Relaxed surfaces of Sr2MgGe2O7 (P-421m)

Miller indices refer to the conventional cell with roughly a = 8.3 Å, c = 5.4 Å. A slab's termination, or an adsorbate's site, needn't be the most stable one. Unless it was free, the lattice is the bulk crystal's, which may come from another functional.

A (101) slab (12 Ge, 6 Mg, 42 O and 12 Sr atoms), relaxed in r2SCAN with the first 36 atoms held:
72
Lattice="8.1753 0 0 0 9.7529 0 0 0 30.2212" pbc="T T F"
O 0.667 7.617 11.887
O 7.043 2.528 12.158
Ge 2.92 4.675 12.179
O 3.42 3.001 12.287
O 5.22 7.543 12.371
Sr 6.825 9.568 12.541
Sr 2.737 8.358 13.223
O 1.132 0.63 13.393
O 7.508 5.173 13.476
Ge 7.008 3.498 13.585
O 2.956 5.645 13.605
O 4.755 0.557 13.877
Mg 4.088 2.374 13.996
O 5.545 3.528 14.546
Sr 5.438 6.094 14.696
O 0 2.904 14.812
Ge 1.167 1.542 14.858
O 6.718 8.665 14.947
O 2.63 2.409 15.274
O 4.088 8.169 15.409
Ge 5.255 9.532 15.363
Sr 1.351 4.98 15.525
O 1.458 7.546 15.675
Mg 0 8.7 16.225
O 0.667 0.764 16.345
O 7.043 5.428 16.616
Ge 2.92 7.575 16.637
O 3.42 5.901 16.745
O 5.22 0.69 16.829
Sr 6.825 2.715 16.998
Sr 2.737 1.505 17.681
O 1.132 3.53 17.85
O 7.508 8.073 17.934
Ge 7.008 6.398 18.043
O 2.956 8.545 18.063
O 4.755 3.457 18.335
O 6.802 9.463 7.73
Sr 7.048 7.197 8.193
Ge 6.949 0.78 9.045
O 1.03 7.487 8.968
O 7.6 2.378 9.144
O 4.97 7.576 9.471
Mg 4.15 9.252 9.742
O 5.378 0.919 9.921
Sr 5.642 3.31 10.385
Ge 1.075 8.429 10.375
O 7.967 9.712 10.361
O 6.705 5.729 10.454
O 2.517 9.403 10.707
O 4.081 5.268 10.939
Ge 5.243 6.611 10.9
Sr 1.185 2.072 11.109
O 1.38 4.505 11.392
Mg 0.016 5.798 11.741
Mg 4.104 5.276 18.48
O 5.467 6.569 18.829
Sr 5.272 9.002 19.112
Ge 1.155 4.462 19.321
O 8.168 5.805 19.282
O 6.605 1.67 19.514
Ge 5.163 2.644 19.847
O 2.618 5.345 19.768
Sr 1.554 7.764 19.836
O 3.879 1.362 19.86
O 1.291 0.402 20.301
Mg 0.063 1.821 20.48
O 0.883 3.498 20.75
O 3.513 8.695 21.077
Ge 2.862 0.541 21.177
O 5.118 3.586 21.254
Sr 2.96 3.877 22.028
O 2.714 1.611 22.492

A (001) slab (8 Ge, 4 Mg, 28 O and 8 Sr atoms), relaxed in r2SCAN:
48
Lattice="8.1753 0 0 0 8.1753 0 0 0 25.9485" pbc="T T F"
Sr 2.819 1.268 8.14
Sr 5.356 6.907 8.14
O 5.131 1.043 8.867
O 3.044 7.132 8.867
O 0.8 1.397 9.297
O 2.69 3.287 9.297
O 0 4.088 9.281
O 5.485 4.888 9.297
O 7.375 6.778 9.297
Ge 1.119 2.969 10.035
Ge 7.056 5.207 10.035
Mg 0 0 10.343
Mg 4.088 4.088 10.343
Ge 5.27 1.183 10.596
Ge 2.905 6.993 10.596
O 4.088 0 11.281
O 6.726 0.692 11.413
O 4.78 2.638 11.413
O 3.396 5.537 11.413
O 1.45 7.483 11.413
O 1.105 2.983 11.772
O 7.071 5.192 11.772
Sr 6.834 2.746 12.936
Sr 1.342 5.429 12.936
Sr 2.746 1.342 13.012
Sr 5.429 6.834 13.012
O 5.192 1.105 14.177
O 2.983 7.071 14.177
O 0.692 1.45 14.536
O 2.638 3.396 14.536
O 5.537 4.78 14.536
O 7.483 6.726 14.536
O 0 4.088 14.668
Ge 1.183 2.905 15.353
Ge 6.993 5.27 15.353
Mg 0 0 15.605
Mg 4.088 4.088 15.605
Ge 5.207 1.119 15.913
Ge 2.969 7.056 15.913
O 4.088 0 16.667
O 6.778 0.8 16.652
O 4.888 2.69 16.652
O 3.287 5.485 16.652
O 1.397 7.375 16.652
O 1.043 3.044 17.081
O 7.132 5.131 17.081
Sr 6.907 2.819 17.809
Sr 1.268 5.356 17.809

A (111) slab (12 Ge, 6 Mg, 42 O and 12 Sr atoms), relaxed in r2SCAN with the first 28 atoms held:
72
Lattice="9.7529 0 0 2.9 9.3118 0 0 0 28.2016" pbc="T T F"
O 3.988 2.241 11.739
O 9.652 7.797 11.739
Sr 4.295 6.749 12.233
O 9.749 3.586 12.318
O 2.21 0.025 12.674
O 7.008 6.758 12.674
Ge 11.111 4.589 12.917
O 7.225 1.728 13.36
Sr 9.938 1.353 13.591
Mg 3.953 2.909 13.559
Sr 7.673 4.43 13.591
Mg 10.279 7.565 13.559
O 5.107 4.452 13.774
O 12.096 8.208 13.774
O 2.136 3.438 13.983
O 10.244 5.673 13.983
Ge 6.254 1.014 14.596
O 4.58 1.505 14.74
O 9.125 8.581 14.74
O 4.484 6.888 14.8
Sr 6.559 8.416 14.82
Ge 5.078 5.276 15.318
Ge 3.121 7.935 15.318
O 9.122 3.125 15.528
O 1.088 0.107 15.653
O 6.752 5.663 15.653
Sr 11.148 4.615 16.147
O 6.849 1.451 16.232
O 4.345 8.234 8.187
O 2.669 5.677 8.404
Ge 3.835 6.815 9.005
Mg 0.66 0.139 9.6
O 10.183 3.968 9.553
Sr 2.899 3.657 9.74
Sr 10.61 6.399 9.829
Mg 6.747 5.168 9.927
O 4.949 5.695 9.917
O 2.16 1.278 10.02
O 8.096 6.47 9.962
O 2.992 7.706 10.371
O 9.045 1.365 10.548
Ge 9.166 3.114 10.615
O 7.436 3.565 10.727
O 7.397 9.069 10.891
Sr 6.585 1.188 11.118
Ge 3.096 0.777 11.38
Ge 7.959 7.455 11.389
O 2.316 5.218 11.648
O 4.076 4.662 16.567
O 2.241 7.159 16.57
Ge 8.207 2.451 16.834
Sr 4.707 2.449 17.43
Sr 10.067 8.422 17.43
Mg 1.04 0.849 17.509
Mg 7.446 5.396 17.511
O 2.246 2.346 17.56
O 9.233 6.104 17.557
O 7.394 9.03 17.592
O 8.94 1.286 17.917
O 7.312 3.497 17.916
Ge 6.166 8.128 18.342
O 1.523 4.711 18.645
O 6.185 6.452 18.575
O 4.573 8.646 18.578
Sr 3.522 6.183 18.739
Ge 2.24 3.126 19.185
Ge 9.975 5.866 19.183
O 3.884 3.607 19.444
O 10.922 7.293 19.445
Sr 8.664 2.787 20.08
O 1.156 2.322 20.22
O 8.882 5.07 20.216

A (102) slab (20 Ge, 10 Mg, 70 O and 20 Sr atoms), relaxed in r2SCAN with the first 70 atoms held:
120
Lattice="8.1753 0 0 0 17.1938 0 0 0 30.9174" pbc="T T F"
Sr 1.351 17.072 11.922
O 5.22 12.591 12.068
Ge 7.008 8.37 12.192
O 6.718 3.587 12.319
Mg 4.088 7.177 12.298
O 7.508 10.016 12.522
O 4.088 2.989 12.637
O 1.458 2.318 12.731
O 2.956 10.438 12.769
Sr 6.825 14.503 12.757
Ge 5.255 4.317 12.946
Ge 1.167 6.15 12.914
O 7.043 0.029 13.091
O 5.545 8.149 13.129
Sr 2.737 13.158 13.103
O 0 7.478 13.223
O 3.42 0.452 13.338
O 2.63 6.88 13.542
Mg 0 3.29 13.562
Ge 2.92 2.097 13.668
O 1.132 15.07 13.792
Sr 5.438 10.589 13.938
O 0.667 5.013 14.149
O 4.755 14.873 14.24
Sr 1.351 9.298 14.451
O 5.22 4.817 14.597
Ge 7.008 0.596 14.721
O 6.718 13.007 14.847
Mg 4.088 16.597 14.827
O 7.508 2.241 15.05
O 4.088 12.408 15.165
O 2.956 2.664 15.297
Sr 6.825 6.729 15.286
O 1.458 11.737 15.26
Ge 1.167 15.57 15.443
Ge 5.255 13.736 15.474
Sr 2.737 5.383 15.631
O 7.043 9.448 15.62
O 5.545 0.375 15.657
O 0 16.898 15.752
O 3.42 9.871 15.867
Mg 0 12.709 16.091
O 2.63 16.299 16.07
Ge 2.92 11.516 16.197
O 1.132 7.295 16.32
Sr 5.438 2.814 16.467
O 0.667 14.433 16.677
O 4.755 7.099 16.769
Sr 1.351 1.523 16.979
O 5.22 14.236 17.126
Ge 7.008 10.015 17.25
O 6.718 5.232 17.376
Mg 4.088 8.822 17.355
O 7.508 11.661 17.579
O 4.088 4.634 17.694
O 1.458 3.963 17.789
O 2.956 12.083 17.826
Sr 6.825 16.148 17.815
Ge 5.255 5.962 18.003
Ge 1.167 7.795 17.972
O 7.043 1.674 18.149
O 5.545 9.794 18.186
Sr 2.737 14.803 18.16
O 0 9.123 18.281
O 3.42 2.097 18.396
Mg 0 4.935 18.62
O 2.63 8.525 18.599
Ge 2.92 3.742 18.725
O 1.132 16.715 18.849
Sr 5.438 12.234 18.996
Sr 7.043 13.39 8.028
O 6.782 15.727 8.095
O 1.087 13.571 8.747
O 4.9 13.361 9.271
Ge 6.955 16.409 9.645
Sr 1.269 7.78 9.783
O 6.881 11.646 9.797
Mg 4.176 14.933 9.975
O 7.569 0.764 10.126
O 4.229 10.694 10.116
O 1.445 10.039 10.313
Ge 5.297 12.063 10.394
Ge 1.113 14.066 10.365
Sr 6.987 5.256 10.544
O 5.388 16.274 10.533
O 7.149 7.679 10.602
O 7.994 15.3 10.701
O 3.281 8.185 10.887
O 2.537 14.961 10.94
Ge 3.011 9.919 11.109
Mg 0.064 11.159 11.067
O 1.048 5.748 11.232
Sr 5.632 1.22 11.623
O 0.762 12.903 11.644
O 4.977 5.546 11.738
O 0.889 6.566 19.179
Sr 1.544 10.892 19.294
O 4.849 16.402 19.274
O 5.136 6.365 19.685
Ge 7.099 2.193 19.808
Mg 4.152 0.953 19.851
O 7.369 3.927 20.031
O 6.624 14.345 19.977
O 3.906 14.006 20.216
O 3.061 4.433 20.315
Sr 2.899 6.856 20.373
O 1.301 13.032 20.384
Ge 1.209 0.049 20.524
O 5.533 2.073 20.605
Ge 5.201 15.24 20.553
O 0.141 1.418 20.802
O 3.481 11.348 20.792
Mg 0.088 14.373 20.942
O 2.793 0.466 21.121
Sr 5.356 4.333 21.134
Ge 2.868 12.897 21.273
O 0.812 15.945 21.647
O 5.175 15.735 22.17
O 2.694 13.579 22.822
Sr 2.955 15.915 22.889
